Relaxed structures: Ag on InGaAs2(110)

The contact is strained to fit the semiconductor's face, in one or more orientations, and the learned potential PET-MAD chose the terminations. DFT then relaxed each cell, with the semiconductor's middle held.

A periodic cell with two interfaces (Ag32As26Ga12In14), relaxed in r2SCAN:
84
Lattice="4.1541 5.9201 0 -4.1541 5.9201 0 -1.7098 -3.0225 38.6481" pbc="T T T"
Ga 0 0 1.038
Ga 0 5.92 1.038
As -2.077 7.283 1.038
As 2.077 7.283 1.038
In -2.077 2.96 3.116
In 2.077 2.96 3.116
As 0 4.557 3.116
As 0 10.477 3.116
Ga 0 0 5.193
Ga 0 5.92 5.193
As -2.077 7.283 5.193
As 2.077 7.283 5.193
As 0.013 4.549 7.238
As 0.013 10.469 7.238
In -2.063 2.949 7.29
In 2.092 2.949 7.29
Ga 0.009 -0.011 9.294
Ga 0.009 5.909 9.294
As -2.054 7.278 9.375
As 2.101 7.278 9.375
As -4.102 4.554 11.368
As 0.052 4.554 11.368
In -2.041 2.905 11.598
In 2.113 2.905 11.598
Ag -2.916 6.446 12.709
Ag 1.238 6.446 12.71
Ag -0.824 4.884 13.983
Ag 3.33 4.884 13.983
Ag -0.894 1.942 14.054
Ag -0.893 7.862 14.054
Ag -2.924 3.397 15.366
Ag 1.231 3.397 15.366
Ag -2.911 6.357 15.509
Ag 1.243 6.357 15.509
Ag -0.837 -1.066 16.825
Ag -0.837 4.854 16.825
Ag -0.8 1.911 16.923
Ag -0.8 7.831 16.923
Ag -2.893 3.379 18.252
Ag 1.261 3.379 18.252
Ag -2.892 6.34 18.316
Ag 1.263 6.34 18.316
Ag -0.83 -1.055 19.646
Ag -0.831 4.865 19.646
Ag -0.794 1.887 19.744
Ag -0.794 7.807 19.744
Ag -2.878 3.383 21.06
Ag 1.276 3.383 21.059
Ag -2.868 6.344 21.2
Ag 1.286 6.344 21.2
Ag -0.745 -1.042 22.506
Ag -0.745 4.878 22.506
Ag -0.817 1.9 22.592
Ag -0.817 7.821 22.592
Ag -2.881 3.462 23.858
Ag 1.273 3.463 23.858
In -3.806 5.821 24.98
In 0.348 5.821 24.98
As -1.745 1.547 25.201
As -1.745 7.467 25.201
As -3.797 4.267 27.195
As 0.357 4.267 27.195
Ga -1.706 2.898 27.279
Ga -1.706 8.818 27.279
As -1.714 1.541 29.337
In -3.793 5.864 29.274
In 0.361 5.864 29.274
As -1.715 7.461 29.337
Ga -1.707 2.903 31.396
As -3.785 4.271 31.368
As 0.369 4.271 31.368
Ga -1.707 8.823 31.396
As -1.71 1.535 33.455
In -3.787 5.858 33.455
In 0.367 5.858 33.455
As -1.71 7.455 33.455
Ga -1.71 2.898 35.532
As -3.787 4.26 35.532
As 0.367 4.26 35.532
Ga -1.71 8.818 35.532
As -1.71 1.535 37.61
In -3.787 5.858 37.61
In 0.367 5.858 37.61
As -1.71 7.455 37.61

A periodic cell with two interfaces (Ag84As52Ga24In28), relaxed in r2SCAN:
188
Lattice="8.3083 0 0 0 11.8402 0 -4.1461 1.9399 42.2555" pbc="T T T"
As 2.077 1.363 1.038
As 6.231 1.363 1.038
Ga 0 5.92 1.038
Ga 4.154 5.92 1.038
As 2.077 7.283 1.038
As 6.231 7.283 1.038
Ga 0 11.84 1.038
Ga 4.154 11.84 1.038
In 2.077 2.96 3.116
In 6.231 2.96 3.116
As 0 4.557 3.116
As 4.154 4.557 3.116
In 2.077 8.88 3.116
In 6.231 8.88 3.116
As 0 10.477 3.116
As 4.154 10.477 3.116
As 2.077 1.363 5.193
As 6.231 1.363 5.193
Ga 0 5.92 5.193
Ga 4.154 5.92 5.193
As 2.077 7.283 5.193
As 6.231 7.283 5.193
Ga 0 11.84 5.193
Ga 4.154 11.84 5.193
In 2.095 2.958 7.282
In 6.249 2.958 7.282
As 0.02 4.551 7.253
As 4.174 4.55 7.253
In 2.056 8.877 7.283
In 6.211 8.877 7.283
As -0.023 10.469 7.252
As 4.131 10.469 7.252
As 2.025 1.336 9.347
As 6.179 1.336 9.348
Ga 0.042 5.893 9.332
Ga 4.196 5.893 9.332
As 2.125 7.256 9.349
Ga -0.046 11.814 9.329
Ga 4.108 11.814 9.329
As 6.279 7.256 9.35
In 1.904 2.913 11.425
In 6.058 2.915 11.425
As -0.195 4.616 11.426
As 3.958 4.616 11.425
In 2.245 8.838 11.424
In 6.398 8.841 11.423
As 0.192 10.54 11.423
As 4.344 10.541 11.423
Ag -1.003 6.109 13.569
Ag 3.151 6.111 13.567
Ag 1.013 12.031 13.564
Ag 5.167 12.03 13.565
Ag -1.08 2.068 13.827
Ag 3.075 2.067 13.827
Ag 1.089 7.987 13.829
Ag 5.245 7.987 13.829
Ag 1.031 4.103 13.859
Ag 5.184 4.104 13.859
Ag -1.021 10.022 13.858
Ag 3.133 10.021 13.859
Ag 1.025 2.078 15.843
Ag 5.179 2.078 15.843
Ag -1.014 7.998 15.845
Ag 3.14 7.998 15.845
Ag -1.044 4.115 15.871
Ag 3.11 4.115 15.871
Ag 1.047 6.046 15.876
Ag 5.201 6.046 15.876
Ag 1.055 10.036 15.87
Ag 5.209 10.036 15.87
Ag -1.036 11.966 15.874
Ag 3.119 11.966 15.874
Ag -1.032 2.105 17.965
Ag 3.123 2.105 17.965
Ag 1.042 4.068 17.971
Ag 5.196 4.068 17.971
Ag -1.033 6.064 17.992
Ag 3.121 6.064 17.992
Ag 1.045 8.026 17.967
Ag 5.199 8.026 17.967
Ag -1.029 9.989 17.971
Ag 3.126 9.989 17.971
Ag 1.047 11.984 17.991
Ag 5.201 11.984 17.991
Ag 1.046 2.109 20.096
Ag 5.2 2.109 20.096
Ag -1.031 4.078 20.072
Ag 3.123 4.078 20.072
Ag 1.045 6.048 20.088
Ag 5.199 6.048 20.088
Ag -1.031 8.03 20.096
Ag 3.123 8.03 20.096
Ag 1.046 9.999 20.072
Ag 5.2 9.999 20.072
Ag -1.03 11.969 20.088
Ag 3.124 11.969 20.088
Ag -1.03 2.115 22.178
Ag 3.124 2.115 22.178
Ag 1.046 4.087 22.207
Ag 5.2 4.087 22.207
Ag -1.031 6.041 22.202
Ag 3.123 6.041 22.202
Ag 1.047 8.035 22.177
Ag 5.201 8.035 22.177
Ag -1.029 10.008 22.206
Ag 3.125 10.008 22.206
Ag 1.048 11.962 22.202
Ag 5.202 11.962 22.202
Ag 1.054 2.106 24.294
Ag 5.208 2.106 24.294
Ag -1.011 4.049 24.33
Ag 3.143 4.05 24.33
Ag 1.054 6.098 24.309
Ag 5.208 6.098 24.309
Ag -1.037 8.026 24.292
Ag 3.117 8.026 24.292
Ag 1.029 9.97 24.329
Ag 5.183 9.97 24.329
Ag -1.036 12.018 24.31
Ag 3.118 12.018 24.31
Ag 1.09 4.052 26.343
Ag 5.244 4.053 26.343
Ag -1.015 6.08 26.312
Ag 3.139 6.08 26.312
Ag -1.071 9.971 26.342
Ag 3.083 9.972 26.342
Ag 1.034 11.999 26.313
Ag 5.189 11.998 26.313
Ag -1.004 2.171 26.627
Ag 3.15 2.17 26.626
Ag 1.023 8.089 26.623
Ag 5.177 8.089 26.623
In -1.887 4.862 28.744
In 2.267 4.864 28.745
As 4.363 6.573 28.75
In -2.24 10.786 28.746
In 1.915 10.786 28.747
As 0.208 6.574 28.75
As -0.181 12.495 28.752
As 3.973 12.495 28.752
As -2.012 3.289 30.829
As 2.142 3.289 30.828
Ga -0.032 7.844 30.848
Ga 4.122 7.844 30.848
As -2.115 9.208 30.827
As 2.039 9.208 30.827
Ga 0.059 1.925 30.851
Ga 4.213 1.925 30.85
In -2.085 4.912 32.892
In 2.069 4.912 32.892
As -0.01 6.504 32.93
As 4.144 6.504 32.93
In -2.046 10.831 32.891
In 2.108 10.831 32.891
As 0.033 12.423 32.931
As 4.187 12.423 32.93
Ga 0.012 1.947 34.994
Ga 4.166 1.947 34.994
As -2.068 3.31 34.977
As 2.086 3.31 34.977
Ga 0.009 7.868 34.994
Ga 4.163 7.868 34.994
As -2.065 9.229 34.977
As 2.089 9.229 34.977
In -2.069 4.9 37.063
In 2.085 4.9 37.063
As 0.008 6.497 37.063
As 4.162 6.497 37.063
In -2.069 10.82 37.063
In 2.085 10.82 37.063
As 0.008 12.417 37.063
As 4.162 12.417 37.063
Ga 0.008 1.94 39.14
Ga 4.162 1.94 39.14
As -2.069 3.303 39.14
As 2.085 3.303 39.14
Ga 0.008 7.86 39.14
Ga 4.162 7.86 39.14
As -2.069 9.223 39.14
As 2.085 9.223 39.14
In -2.069 4.9 41.217
In 2.085 4.9 41.217
As 0.008 6.497 41.217
As 4.162 6.497 41.217
In -2.069 10.82 41.217
In 2.085 10.82 41.217
As 0.008 12.417 41.217
As 4.162 12.417 41.217

A periodic cell with two interfaces (Ag48As38Ga18In20), relaxed in r2SCAN:
124
Lattice="4.1541 5.9201 0 -8.3083 5.9201 0 -0.158 -3.1989 37.9141" pbc="T T T"
Ga 0 0 1.038
Ga -4.154 5.92 1.038
Ga 0 5.92 1.038
As -6.231 7.283 1.038
As -2.077 7.283 1.038
As 2.077 7.283 1.038
In -2.077 2.96 3.116
In 2.077 2.96 3.116
As -4.154 4.557 3.116
As 0 4.557 3.116
In -2.077 8.88 3.116
As -4.154 10.477 3.116
Ga 0 0 5.193
As -2.077 1.363 5.193
Ga -4.154 5.92 5.193
Ga 0 5.92 5.193
As -6.231 7.283 5.193
As -2.077 7.283 5.193
In -2.062 3.003 7.24
As -4.19 4.512 7.185
As -4.146 10.44 7.239
In 2.06 2.92 7.32
As 0.023 4.579 7.266
In -2.085 8.8 7.354
Ga -4.163 5.865 9.214
Ga -0.134 -0.051 9.3
As -2.098 1.445 9.328
Ga -0.032 5.989 9.312
As -6.23 7.265 9.546
As -2.136 7.265 9.481
In 2.816 3.861 11.028
As -4.196 4.385 11.217
As 0.249 4.695 11.423
In -1.88 3.043 11.465
Ag -1.98 8.34 11.793
Ag -7.628 5.928 11.889
Ag -4.736 7.143 11.931
Ag -2.717 5.622 13.219
Ag 0.061 6.478 13.294
Ag 1.381 2.483 13.355
Ag -5.524 4.633 13.419
Ag -1.326 1.337 13.485
Ag -4.098 9.478 13.464
Ag -3.391 2.99 14.618
Ag -0.702 3.971 14.677
Ag -1.992 7.982 14.701
Ag 0.746 0.053 14.828
Ag -4.801 7.043 14.8
Ag 2.083 4.904 14.855
Ag -2.734 5.488 16.092
Ag -5.486 4.518 16.197
Ag 0.025 6.453 16.16
Ag -1.365 1.476 16.267
Ag 1.381 2.515 16.256
Ag -4.108 9.454 16.325
Ag -3.429 3.009 17.534
Ag -0.683 3.993 17.561
Ag -4.821 7.002 17.619
Ag -2.042 7.96 17.591
Ag 0.728 0.06 17.701
Ag 2.089 4.956 17.735
Ag -5.487 4.503 18.988
Ag -2.764 5.503 18.954
Ag 0.038 6.456 19.033
Ag -1.353 1.506 19.085
Ag 1.431 2.496 19.162
Ag -4.146 9.475 19.194
Ag -3.432 3.002 20.377
Ag -0.621 4.015 20.372
Ag -2.062 7.949 20.426
Ag -4.784 7.016 20.531
Ag 0.726 0.056 20.601
Ag 2.114 4.95 20.752
Ag -5.461 4.545 21.753
Ag -2.676 5.453 21.754
Ag -1.354 1.582 21.859
Ag 0.035 6.515 21.88
Ag 1.502 2.452 22.102
Ag -4.17 9.494 22.188
Ag -0.574 3.955 23.182
Ag -6.114 2.357 23.298
Ag -3.366 3.185 23.255
In 2.087 5.29 23.895
In -6.38 5.57 24.129
As -0.136 1.384 24.313
As -4.375 7.47 24.288
In -2.407 5.653 24.566
As -4.192 1.107 24.717
As -6.368 4.106 26.422
As 1.95 4.109 26.364
Ga -0.105 2.689 26.458
Ga -4.299 8.642 26.482
Ga -4.324 2.702 26.623
As -2.231 4.033 26.615
In -2.222 -0.239 28.477
In -6.375 5.684 28.52
As -0.142 1.365 28.558
In -2.239 5.698 28.63
As -4.306 7.298 28.571
As -4.307 1.344 28.663
Ga -0.139 2.719 30.641
As -6.387 4.101 30.626
As 1.926 4.109 30.604
Ga -4.314 8.651 30.647
Ga -4.315 2.737 30.687
As -2.228 4.07 30.672
In -2.235 -0.239 32.721
As -4.312 1.359 32.721
As -0.158 1.359 32.721
In -6.389 5.681 32.721
In -2.235 5.681 32.721
As -4.312 7.279 32.721
Ga -4.312 2.721 34.798
Ga -0.158 2.721 34.798
As -6.389 4.084 34.798
As -2.235 4.084 34.798
As 1.919 4.084 34.798
Ga -4.312 8.641 34.798
In -2.235 -0.239 36.876
As -4.312 1.359 36.876
As -0.158 1.359 36.876
In -6.389 5.681 36.876
In -2.235 5.681 36.876
As -4.312 7.279 36.876

A periodic cell with two interfaces (Ag44As26Ga12In14), relaxed in r2SCAN:
96
Lattice="0 5.9201 0 -8.3083 0 0 -1.4593 0.141 42.6833" pbc="T T T"
As -6.231 1.363 1.038
As -2.077 1.363 1.038
Ga -8.308 5.92 1.038
Ga -4.154 5.92 1.038
In -6.231 2.96 3.116
In -2.077 2.96 3.116
As -8.308 4.557 3.116
As -4.154 4.557 3.116
As -6.231 1.363 5.193
As -2.077 1.363 5.193
Ga -8.308 5.92 5.193
Ga -4.154 5.92 5.193
As -4.159 4.532 7.217
In -6.248 2.957 7.287
In -2.066 2.959 7.287
As -8.307 4.56 7.265
Ga -4.195 5.918 9.248
As -2.058 1.32 9.365
As -6.236 1.379 9.381
Ga -8.273 5.891 9.359
As -4.198 4.469 11.233
In -1.981 3.089 11.415
As -8.201 4.638 11.499
In -6.241 2.791 11.638
Ag -2.98 0.655 12.112
Ag -4.503 2.128 13.954
Ag -1.625 5.011 14.004
Ag -4.438 5.06 13.958
Ag -7.195 5.156 13.961
Ag -7.236 2.097 14.104
Ag -1.696 2.094 14.093
Ag -8.605 0.61 16.121
Ag -5.826 0.603 16.087
Ag -3.068 0.595 16.073
Ag -8.605 3.596 16.11
Ag -5.829 3.645 16.074
Ag -3.072 3.597 16.093
Ag -7.215 2.12 18.188
Ag -4.45 2.108 18.156
Ag -1.685 2.1 18.2
Ag -7.216 5.061 18.225
Ag -4.439 5.077 18.222
Ag -1.675 5.067 18.209
Ag -8.599 0.639 20.304
Ag -5.832 0.639 20.297
Ag -3.062 0.652 20.304
Ag -8.606 3.577 20.291
Ag -5.822 3.577 20.296
Ag -3.062 3.579 20.297
Ag -7.215 2.11 22.398
Ag -4.44 2.116 22.41
Ag -1.671 2.13 22.442
Ag -7.215 5.043 22.379
Ag -4.451 5.08 22.389
Ag -1.681 5.087 22.381
Ag -8.6 0.599 24.487
Ag -5.83 0.605 24.478
Ag -3.056 0.669 24.529
Ag -8.607 3.622 24.531
Ag -5.831 3.584 24.501
Ag -3.055 3.658 24.523
Ag -7.224 2.004 26.481
Ag -4.439 2.158 26.561
Ag -4.478 5.089 26.568
Ag -1.646 5.181 26.615
Ag -1.653 2.216 26.692
Ag -7.22 5.047 26.658
Ag -3.157 0.637 28.526
In -7.677 2.967 28.968
As -5.689 4.812 29.117
In -3.589 3.236 29.173
As -1.406 4.683 29.299
As -7.693 1.531 31.208
Ga -5.643 0.137 31.265
Ga -1.438 0.155 31.335
As -3.555 1.491 31.262
In -7.689 3.106 33.306
In -3.542 3.135 33.331
As -5.627 4.708 33.348
As -1.451 4.701 33.385
Ga -5.617 0.146 35.42
Ga -1.456 0.153 35.435
As -7.689 1.513 35.401
As -3.538 1.511 35.403
In -7.69 3.101 37.491
In -3.536 3.101 37.491
As -5.613 4.698 37.491
As -1.459 4.698 37.491
Ga -5.613 0.141 39.568
Ga -1.459 0.141 39.568
As -7.69 1.504 39.568
As -3.536 1.504 39.568
In -7.69 3.101 41.645
In -3.536 3.101 41.645
As -5.613 4.698 41.645
As -1.459 4.698 41.645
